Relaxed structures: P63/mmc Ti(10-10) on P21/m Pt6Si5(001)

8 cells of Ti(10-10) on 5 of Pt6Si5(001), with [0001] along [120]; the film is strained by +3.6% and −3.6% in the plane and +0.2% along its normal. The learned potential PET-MAD placed the film on the substrate, for up to three pairs of terminations. DFT then relaxed up to 6 Å on each side of the interface, with the rest of the substrate held and the rest of the film rigid, and the same atoms of each slab alone.

The interface (Pt60Si50Ti80), relaxed in r2SCAN+rVV10:
190
Lattice="-7.0362 6.1741 0 -10.5543 -6.1741 0 0 0 40.32" pbc="T T F"
Pt -11.425 -3.533 7.285
Pt -7.907 -3.533 7.285
Si -13.183 -1.993 7.274
Si -9.665 -1.993 7.274
Si -6.147 -1.994 7.274
Pt -11.425 2.641 7.285
Pt -7.907 2.641 7.285
Pt -4.389 2.641 7.285
Si -9.665 4.181 7.274
Si -6.147 4.181 7.274
Pt -16.705 0.325 7.711
Pt -13.187 0.325 7.711
Pt -9.669 0.325 7.711
Pt -6.151 0.325 7.711
Pt -2.633 0.325 7.711
Pt -14.951 -1.39 9.234
Pt -11.433 -1.39 9.234
Pt -7.915 -1.39 9.234
Pt -4.397 -1.39 9.234
Pt -7.915 4.784 9.234
Si -11.428 -5.225 9.282
Si -14.946 0.949 9.282
Si -11.428 0.949 9.282
Si -7.91 0.949 9.282
Si -4.391 0.949 9.282
Pt -13.189 -3.668 9.582
Pt -9.671 -3.668 9.582
Pt -13.189 2.506 9.582
Pt -9.671 2.506 9.582
Pt -6.152 2.506 9.582
Si -13.192 -1.727 10.937
Si -9.674 -1.727 10.937
Si -6.156 -1.727 10.937
Si -9.674 4.447 10.937
Si -6.156 4.447 10.937
Pt -14.953 -0.176 11.742
Pt -11.435 -0.176 11.742
Pt -7.917 -0.176 11.742
Pt -4.399 -0.176 11.742
Pt -0.881 -0.176 11.742
Si -9.675 -4.484 11.779
Si -13.193 1.69 11.779
Si -9.675 1.69 11.779
Si -6.157 1.69 11.779
Si -2.639 1.69 11.779
Pt -13.193 -1.902 13.336
Pt -9.675 -1.902 13.336
Pt -6.157 -1.902 13.336
Pt -9.675 4.272 13.336
Pt -6.157 4.272 13.336
Pt -11.434 -4.231 13.41
Pt -7.916 -4.231 13.41
Pt -11.434 1.943 13.41
Pt -7.916 1.943 13.41
Pt -4.398 1.943 13.41
Si -14.952 -0.448 14.24
Si -11.434 -0.448 14.24
Si -7.916 -0.448 14.24
Si -4.398 -0.448 14.24
Si -0.879 -0.448 14.24
Si -13.193 -3.55 15.098
Si -9.675 -3.549 15.098
Si -6.157 -3.55 15.098
Si -9.675 2.625 15.098
Si -6.157 2.625 15.098
Pt -6.201 -1.221 16.049
Pt -2.625 -1.22 16.04
Pt -11.409 -5.001 16.09
Pt -13.179 -1.259 16.128
Pt -9.695 -1.235 16.114
Pt -14.948 1.184 16.131
Pt -11.413 1.188 16.089
Pt -7.915 1.19 16.074
Pt -4.386 1.201 16.074
Pt -6.107 4.912 16.188
Si -4.418 -2.549 16.992
Si -7.863 3.52 17.03
Si -11.401 -2.655 17.144
Si -7.991 -2.609 17.1
Si -4.369 3.532 17.163
Si -2.632 0.44 17.835
Si -13.151 0.544 17.792
Si -16.688 0.474 17.899
Si -9.739 0.364 17.978
Si -6.182 0.394 17.985
Pt -6.266 -1.883 18.73
Pt -7.965 1.83 18.735
Pt -11.374 2.074 18.73
Pt -9.511 4.21 18.704
Pt -11.457 -4.367 18.827
Pt -4.432 1.775 18.786
Pt -7.929 -4.201 18.863
Pt -13.137 -2.195 18.869
Pt -9.836 -1.991 18.919
Pt -6.102 3.965 19.102
Pt -12.782 0.247 20.124
Si -14.779 -1.125 20.25
Si -4.501 -1.764 20.255
Pt -2.749 0.207 20.321
Pt -16.71 0.299 20.328
Pt -9.849 0.311 20.528
Si -9.683 2.658 20.526
Si -7.891 4.858 20.55
Pt -7.081 0.011 20.683
Si -12.807 -3.615 20.904
Si -7.165 -2.505 20.892
Si -11.363 -1.528 20.857
Si -7.058 2.482 20.928
Si -4.896 0.842 21.06
Ti -9.672 -3.453 21.327
Si -14.583 1.246 21.287
Ti -11.933 2.257 21.746
Ti -4.816 3.357 21.963
Ti -2.987 -1.618 22.332
Ti -1.002 0.557 22.35
Ti -8.564 -1.075 22.534
Ti -13.493 -0.765 22.527
Ti -5.642 -1.297 22.83
Ti -9.038 1.716 22.882
Ti -6.397 1.303 23.031
Ti -11.777 -2.82 23.1
Ti -10.957 -0.083 23.09
Ti -3.432 1.321 23.09
Ti -7.291 4.021 23.1
Ti -15.984 0.2 23.208
Ti -7.342 -3.499 23.266
Ti -11.026 2.973 24.507
Ti -14.49 -1.733 24.797
Ti -2.134 -0.729 24.755
Ti -12.742 0.791 24.832
Ti -10.827 -4.661 24.886
Ti -9.256 -2.434 24.867
Ti -7.437 -0.24 24.874
Ti -5.533 2.526 24.912
Ti -4.73 -0.33 25.485
Ti -8.31 2.737 25.526
Ti -11.826 -1.828 25.642
Ti -10.04 0.452 25.625
Ti -15.251 1.099 25.713
Ti -2.894 1.919 25.733
Ti -6.548 5.071 25.681
Ti -6.523 -2.701 25.756
Ti -10.033 -3.483 27.338
Ti -8.274 -1.167 27.338
Ti -13.551 -0.396 27.338
Ti -1.238 0.376 27.338
Ti -6.515 1.148 27.338
Ti -11.792 1.92 27.338
Ti -4.756 3.463 27.338
Ti -10.033 4.235 27.338
Ti -7.393 -3.866 28.205
Ti -12.67 -3.094 28.205
Ti -5.634 -1.551 28.205
Ti -10.911 -0.779 28.205
Ti -16.188 -0.007 28.205
Ti -3.875 0.765 28.205
Ti -9.152 1.536 28.205
Ti -7.393 3.852 28.205
Ti -10.917 -4.64 29.872
Ti -9.158 -2.325 29.872
Ti -14.436 -1.553 29.872
Ti -2.122 -0.781 29.872
Ti -7.399 -0.01 29.872
Ti -12.677 0.762 29.872
Ti -5.64 2.306 29.872
Ti -10.917 3.077 29.872
Ti -6.519 -2.708 30.725
Ti -11.796 -1.936 30.725
Ti -4.76 -0.393 30.725
Ti -10.037 0.379 30.725
Ti -15.314 1.151 30.725
Ti -3 1.922 30.725
Ti -8.278 2.694 30.725
Ti -6.518 5.009 30.725
Ti -10.046 -3.496 32.29
Ti -8.287 -1.181 32.29
Ti -13.564 -0.409 32.29
Ti -1.25 0.363 32.29
Ti -6.527 1.135 32.29
Ti -11.805 1.906 32.29
Ti -4.768 3.45 32.29
Ti -10.046 4.222 32.29
Ti -7.408 -3.872 33.116
Ti -12.685 -3.1 33.116
Ti -5.649 -1.557 33.116
Ti -10.926 -0.785 33.116
Ti -16.203 -0.013 33.116
Ti -3.89 0.758 33.116
Ti -9.167 1.53 33.116
Ti -7.408 3.846 33.116

The strained slab of P63/mmc Ti(10-10) alone (Ti80), relaxed in r2SCAN+rVV10:
80
Lattice="-7.0362 6.1741 0 -10.5543 -6.1741 0 0 0 24" pbc="T T F"
Ti -10.046 -3.477 6.585
Ti -8.287 -1.162 6.585
Ti -13.564 -0.39 6.585
Ti -1.251 0.382 6.585
Ti -6.528 1.154 6.585
Ti -11.805 1.925 6.585
Ti -4.769 3.469 6.585
Ti -10.046 4.241 6.585
Ti -7.406 -3.865 7.437
Ti -12.683 -3.093 7.437
Ti -5.647 -1.55 7.437
Ti -10.924 -0.778 7.437
Ti -16.201 -0.006 7.437
Ti -3.888 0.765 7.437
Ti -9.165 1.537 7.437
Ti -7.406 3.852 7.437
Ti -10.924 -4.638 9.002
Ti -9.165 -2.323 9.002
Ti -14.442 -1.551 9.002
Ti -2.128 -0.779 9.002
Ti -7.405 -0.008 9.002
Ti -12.683 0.764 9.002
Ti -5.646 2.308 9.002
Ti -10.924 3.08 9.002
Ti -6.526 -2.709 9.915
Ti -11.803 -1.937 9.915
Ti -4.767 -0.394 9.915
Ti -10.044 0.378 9.915
Ti -15.321 1.15 9.915
Ti -3.008 1.922 9.915
Ti -8.285 2.694 9.915
Ti -6.526 5.009 9.915
Ti -10.043 -3.481 11.563
Ti -8.284 -1.166 11.563
Ti -13.561 -0.394 11.563
Ti -1.247 0.377 11.563
Ti -6.525 1.149 11.563
Ti -11.802 1.921 11.563
Ti -4.765 3.464 11.563
Ti -10.043 4.236 11.563
Ti -7.403 -3.865 12.43
Ti -12.68 -3.093 12.43
Ti -5.644 -1.549 12.43
Ti -10.921 -0.778 12.43
Ti -16.198 -0.006 12.43
Ti -3.885 0.766 12.43
Ti -9.162 1.538 12.43
Ti -7.403 3.853 12.43
Ti -10.927 -4.639 14.096
Ti -9.168 -2.324 14.096
Ti -14.445 -1.552 14.096
Ti -2.132 -0.78 14.096
Ti -7.409 -0.009 14.096
Ti -12.686 0.763 14.096
Ti -5.65 2.307 14.096
Ti -10.927 3.079 14.096
Ti -6.528 -2.707 14.95
Ti -11.805 -1.935 14.95
Ti -4.769 -0.392 14.95
Ti -10.046 0.38 14.95
Ti -15.323 1.152 14.95
Ti -3.01 1.923 14.95
Ti -8.287 2.695 14.95
Ti -6.528 5.011 14.95
Ti -10.055 -3.495 16.515
Ti -8.296 -1.18 16.515
Ti -13.573 -0.408 16.515
Ti -1.26 0.364 16.515
Ti -6.537 1.136 16.515
Ti -11.814 1.907 16.515
Ti -4.778 3.451 16.515
Ti -10.055 4.223 16.515
Ti -7.418 -3.871 17.341
Ti -12.695 -3.099 17.341
Ti -5.659 -1.556 17.341
Ti -10.936 -0.784 17.341
Ti -16.213 -0.012 17.341
Ti -3.9 0.76 17.341
Ti -9.177 1.531 17.341
Ti -7.418 3.847 17.341

The interface (Pt60Si50Ti80), relaxed in r2SCAN+rVV10:
190
Lattice="-7.0362 6.1741 0 -10.5543 -6.1741 0 0 0 40.32" pbc="T T F"
Si -13.189 -2.916 6.929
Si -9.671 -2.916 6.929
Si -6.152 -2.916 6.929
Si -9.67 3.258 6.929
Si -6.152 3.258 6.929
Si -9.671 -5.461 7.498
Pt -14.947 -1.258 7.513
Pt -11.429 -1.258 7.513
Pt -7.911 -1.258 7.513
Pt -4.393 -1.258 7.513
Si -13.189 0.713 7.498
Si -9.671 0.713 7.498
Si -6.153 0.713 7.498
Si -2.635 0.713 7.498
Pt -7.911 4.916 7.513
Pt -11.436 -5.247 9.222
Pt -14.954 0.927 9.222
Pt -11.436 0.927 9.222
Pt -7.918 0.927 9.222
Pt -4.4 0.927 9.222
Pt -13.191 -2.849 9.299
Pt -9.673 -2.848 9.299
Pt -6.155 -2.848 9.299
Pt -9.673 3.326 9.299
Pt -6.155 3.326 9.299
Si -14.949 -1.377 10.062
Si -11.431 -1.377 10.062
Si -7.913 -1.377 10.062
Si -4.395 -1.377 10.062
Si -7.913 4.798 10.062
Si -9.673 -4.529 10.96
Si -13.191 1.645 10.96
Si -9.673 1.645 10.96
Si -6.155 1.645 10.96
Si -2.637 1.645 10.96
Pt -13.193 -2.167 11.949
Pt -9.675 -2.167 11.949
Pt -6.157 -2.167 11.949
Pt -9.675 4.007 11.949
Pt -6.157 4.007 11.949
Pt -14.952 0.27 11.998
Pt -11.434 0.27 11.998
Pt -7.916 0.27 11.998
Pt -4.398 0.27 11.998
Pt -0.879 0.27 11.998
Si -11.434 -3.573 12.963
Si -7.916 -3.573 12.963
Si -11.434 2.601 12.963
Si -7.916 2.601 12.963
Si -4.398 2.601 12.963
Si -16.711 -0.5 13.821
Si -13.193 -0.5 13.821
Si -9.675 -0.5 13.821
Si -6.157 -0.5 13.821
Si -2.639 -0.5 13.821
Pt -11.434 -5.221 14.725
Pt -13.193 -2.892 14.65
Pt -9.675 -2.892 14.65
Pt -6.157 -2.892 14.65
Pt -14.952 0.954 14.725
Pt -11.434 0.954 14.725
Pt -7.916 0.954 14.725
Pt -4.398 0.954 14.725
Pt -9.675 3.282 14.65
Pt -6.157 3.282 14.65
Pt -2.63 -0.768 16.25
Si -11.422 -2.635 16.262
Si -7.925 -2.595 16.339
Pt -13.164 -0.759 16.299
Pt -16.695 -0.693 16.253
Pt -9.68 -0.739 16.312
Pt -6.149 -0.73 16.324
Si -11.427 3.566 16.304
Si -4.449 3.627 16.305
Si -7.864 3.653 16.357
Si -11.366 -5.375 17.13
Si -11.423 0.844 17.141
Si -7.984 0.886 17.11
Si -4.487 0.865 17.101
Si -15.006 0.803 17.162
Pt -11.444 -3.414 18.448
Si -13.335 -1.943 18.49
Pt -11.362 2.755 18.54
Pt -4.701 2.788 18.515
Si -9.573 4.277 18.527
Pt -7.932 -3.432 18.616
Si -6.143 -1.957 18.588
Pt -2.688 0.435 18.622
Pt -7.777 2.793 18.595
Si -9.679 -1.881 18.782
Pt -13.227 0.437 18.764
Pt -9.695 0.436 18.842
Pt -6.404 0.319 18.905
Pt -16.722 0.449 18.895
Si -6.183 4.407 19.604
Si -4.503 0.839 20.232
Pt -11.617 -1.303 20.373
Pt -13.27 -3.722 20.451
Pt -4.042 -1.355 20.632
Si -14.735 1.189 20.601
Pt -8.201 5.23 20.692
Pt -14.495 -1.178 20.772
Pt -9.476 2.603 20.834
Pt -9.731 -3.434 20.941
Si -7.365 1.321 20.868
Pt -12.867 2.606 20.942
Si -11.168 0.914 20.968
Pt -8.121 -1.015 21.093
Si -11.532 -4.902 21.433
Pt -5.357 2.735 21.395
Ti -16.343 0.075 22.237
Ti -5.891 -1.294 22.365
Ti -7.464 3.578 22.477
Ti -12.667 -2.721 22.675
Ti -10.397 -1.183 22.652
Ti -3.605 0.897 22.672
Ti -7.811 -3.503 22.758
Ti -13.302 0.077 22.921
Ti -8.929 1.15 22.88
Ti -10.101 4.239 23.038
Ti -11.569 2.107 23.35
Ti -10.39 -3.815 23.647
Ti -1.222 -0.036 23.642
Ti -6.319 1.342 23.601
Ti -4.556 3.92 23.579
Ti -8.115 -1.125 23.938
Ti -15.359 0.916 24.888
Ti -11.879 -1.706 25.024
Ti -4.698 -0.437 24.957
Ti -6.397 -2.691 25.108
Ti -2.943 2.027 25.092
Ti -8.323 2.835 25.073
Ti -6.511 4.987 25.233
Ti -10.037 0.351 25.283
Ti -9.173 -2.455 25.937
Ti -12.7 0.892 25.954
Ti -5.576 2.335 26.009
Ti -10.897 3.097 26.006
Ti -10.914 -4.614 26.113
Ti -14.398 -1.54 26.059
Ti -2.147 -0.712 26.084
Ti -7.34 0.141 26.062
Ti -7.384 -3.839 27.682
Ti -12.662 -3.067 27.682
Ti -5.625 -1.523 27.682
Ti -10.902 -0.752 27.682
Ti -16.18 0.02 27.682
Ti -3.866 0.792 27.682
Ti -9.143 1.564 27.682
Ti -7.384 3.879 27.682
Ti -10.022 -3.45 28.549
Ti -8.263 -1.135 28.549
Ti -13.54 -0.363 28.549
Ti -1.226 0.409 28.549
Ti -6.504 1.18 28.549
Ti -11.781 1.952 28.549
Ti -4.745 3.496 28.549
Ti -10.022 4.267 28.549
Ti -6.51 -2.681 30.215
Ti -11.787 -1.909 30.215
Ti -4.751 -0.366 30.215
Ti -10.028 0.406 30.215
Ti -15.305 1.178 30.215
Ti -2.992 1.949 30.215
Ti -8.269 2.721 30.215
Ti -6.51 5.037 30.215
Ti -10.906 -4.608 31.068
Ti -9.147 -2.293 31.068
Ti -14.424 -1.521 31.068
Ti -2.111 -0.749 31.068
Ti -7.388 0.023 31.068
Ti -12.665 0.794 31.068
Ti -5.629 2.338 31.068
Ti -10.906 3.11 31.068
Ti -7.397 -3.852 32.634
Ti -12.674 -3.08 32.634
Ti -5.638 -1.537 32.634
Ti -10.915 -0.765 32.634
Ti -16.192 0.007 32.634
Ti -3.879 0.778 32.634
Ti -9.156 1.55 32.634
Ti -7.397 3.865 32.634
Ti -10.037 -3.456 33.459
Ti -8.278 -1.141 33.459
Ti -13.555 -0.369 33.459
Ti -1.242 0.402 33.459
Ti -6.519 1.174 33.459
Ti -11.796 1.946 33.459
Ti -4.76 3.489 33.459
Ti -10.037 4.261 33.459

The interface (Pt60Si50Ti80), relaxed in r2SCAN+rVV10:
190
Lattice="-7.0362 6.1741 0 -10.5543 -6.1741 0 0 0 40.32" pbc="T T F"
Pt -14.948 -1.563 7.094
Pt -11.43 -1.562 7.094
Pt -7.912 -1.562 7.094
Pt -4.394 -1.562 7.094
Pt -7.912 4.612 7.094
Si -11.429 -5.386 7.216
Si -14.947 0.788 7.216
Si -11.429 0.788 7.216
Si -7.911 0.788 7.216
Si -4.393 0.788 7.216
Pt -13.19 -3.828 7.258
Pt -9.671 -3.828 7.258
Pt -13.19 2.346 7.258
Pt -9.671 2.346 7.258
Pt -6.153 2.346 7.258
Si -13.19 -1.814 8.632
Si -9.672 -1.814 8.632
Si -6.154 -1.814 8.632
Si -9.672 4.36 8.632
Si -6.154 4.36 8.632
Si -9.675 -4.603 9.467
Si -13.193 1.571 9.467
Si -9.675 1.571 9.467
Si -6.157 1.571 9.467
Si -2.639 1.571 9.467
Pt -14.954 -0.195 9.557
Pt -11.436 -0.195 9.557
Pt -7.918 -0.195 9.557
Pt -4.4 -0.195 9.557
Pt -0.882 -0.195 9.557
Pt -11.436 -4.189 11.139
Pt -7.917 -4.189 11.139
Pt -13.194 -1.91 11.066
Pt -9.675 -1.91 11.066
Pt -6.157 -1.91 11.066
Pt -11.436 1.985 11.139
Pt -7.918 1.985 11.139
Pt -4.399 1.985 11.139
Pt -9.675 4.264 11.066
Pt -6.157 4.264 11.066
Si -14.952 -0.448 11.988
Si -11.434 -0.448 11.988
Si -7.916 -0.448 11.988
Si -4.398 -0.448 11.988
Si -0.879 -0.448 11.988
Si -13.193 -3.55 12.846
Si -9.675 -3.549 12.846
Si -6.157 -3.55 12.846
Si -9.675 2.625 12.846
Si -6.157 2.625 12.846
Pt -13.193 -1.218 13.811
Pt -9.675 -1.218 13.811
Pt -6.157 -1.218 13.811
Pt -2.639 -1.218 13.811
Pt -6.157 4.956 13.811
Pt -11.434 -4.956 13.86
Pt -14.952 1.218 13.86
Pt -11.434 1.218 13.86
Pt -7.916 1.219 13.86
Pt -4.398 1.218 13.86
Si -11.434 -2.625 14.824
Si -7.916 -2.625 14.824
Si -11.434 3.549 14.824
Si -7.916 3.549 14.824
Si -4.398 3.549 14.824
Si -16.711 0.448 15.683
Si -13.193 0.448 15.683
Si -9.675 0.448 15.683
Si -6.157 0.448 15.683
Si -2.639 0.448 15.683
Pt -7.892 -4.315 16.54
Pt -9.659 -1.957 16.539
Pt -6.2 -1.904 16.517
Pt -7.955 1.929 16.527
Pt -6.164 4.233 16.514
Pt -11.432 -4.276 16.593
Pt -13.162 -1.899 16.551
Pt -11.465 1.943 16.576
Pt -4.314 1.931 16.593
Pt -9.674 4.273 16.567
Si -4.446 -2.252 18.109
Pt -9.771 0.274 18.146
Pt -6.13 0.4 18.062
Si -11.387 -1.804 18.239
Si -14.945 -1.719 18.17
Si -7.95 -1.48 18.161
Pt -16.702 0.177 18.199
Si -7.895 4.479 18.214
Pt -13.037 0.222 18.283
Pt -2.581 0.216 18.323
Si -7.767 -4.375 18.874
Si -7.991 1.773 18.882
Si -11.406 -4.446 19.05
Si -4.337 1.727 19.07
Si -11.236 1.454 19.571
Si -6.05 -0.775 20.035
Pt -7.629 -2.461 20.298
Si -2.771 -1.169 20.38
Si -13.329 -0.996 20.378
Pt -4.67 -2.554 20.538
Pt -7.847 3.592 20.462
Pt -4.524 3.635 20.495
Pt -9.432 -4.583 20.583
Pt -11.571 -2.615 20.564
Si -6.184 5.373 20.639
Pt -6.314 1.408 20.714
Pt -9.066 0.704 20.887
Pt -13.328 1.309 20.922
Pt -2.478 1.097 21.065
Si -9.573 -1.597 21.296
Ti -10.01 2.586 22.203
Ti -11.64 -0.187 22.312
Ti -6.69 -0.832 22.521
Ti -4.643 1.477 22.515
Ti -13.35 -2.506 22.6
Ti -8.398 4.948 22.632
Ti -10.154 -5.448 22.842
Ti -8.223 -3.358 22.756
Ti -14.536 0.022 22.977
Ti -5.792 4.112 23.008
Ti -7.458 1.955 23.114
Ti -4.005 -1.175 23.191
Ti -12.676 2.589 23.188
Ti -10.731 -2.609 23.401
Ti -9.136 -0.325 23.528
Ti -2.118 1.204 23.598
Ti -12.611 -1.093 24.892
Ti -5.683 0.373 24.911
Ti -10.883 1.162 24.939
Ti -9.183 3.407 24.877
Ti -7.37 -1.978 24.994
Ti -3.934 2.746 24.981
Ti -9.184 -4.285 25.079
Ti -7.366 5.678 25.086
Ti -15.285 -0.795 25.731
Ti -13.554 1.508 25.706
Ti -4.768 -2.353 25.781
Ti -3.027 -0.089 25.813
Ti -6.519 3.024 25.806
Ti -11.812 -3.839 25.861
Ti -10.002 -1.546 25.899
Ti -8.254 0.743 25.871
Ti -10.032 -5.429 27.497
Ti -8.273 -3.114 27.497
Ti -13.55 -2.342 27.497
Ti -6.514 -0.798 27.497
Ti -11.791 -0.027 27.497
Ti -4.754 1.517 27.497
Ti -10.032 2.289 27.497
Ti -8.273 4.604 27.497
Ti -10.91 -2.725 28.364
Ti -3.874 -1.182 28.364
Ti -9.151 -0.41 28.364
Ti -14.428 0.362 28.364
Ti -2.115 1.134 28.364
Ti -7.392 1.906 28.364
Ti -12.669 2.677 28.364
Ti -5.633 4.221 28.364
Ti -9.157 -4.271 30.03
Ti -7.398 -1.956 30.03
Ti -12.675 -1.184 30.03
Ti -5.639 0.359 30.03
Ti -10.916 1.131 30.03
Ti -3.88 2.675 30.03
Ti -9.157 3.446 30.03
Ti -7.398 5.762 30.03
Ti -11.794 -3.883 30.883
Ti -4.758 -2.339 30.883
Ti -10.035 -1.568 30.883
Ti -15.312 -0.796 30.883
Ti -2.999 -0.024 30.883
Ti -8.276 0.748 30.883
Ti -13.553 1.52 30.883
Ti -6.517 3.063 30.883
Ti -10.044 -5.442 32.449
Ti -8.285 -3.127 32.449
Ti -13.562 -2.355 32.449
Ti -6.526 -0.812 32.449
Ti -11.803 -0.04 32.449
Ti -4.767 1.504 32.449
Ti -10.044 2.275 32.449
Ti -8.285 4.591 32.449
Ti -10.925 -2.731 33.275
Ti -3.889 -1.188 33.275
Ti -9.166 -0.416 33.275
Ti -14.443 0.356 33.275
Ti -2.13 1.127 33.275
Ti -7.407 1.899 33.275
Ti -12.684 2.671 33.275
Ti -5.648 4.215 33.275
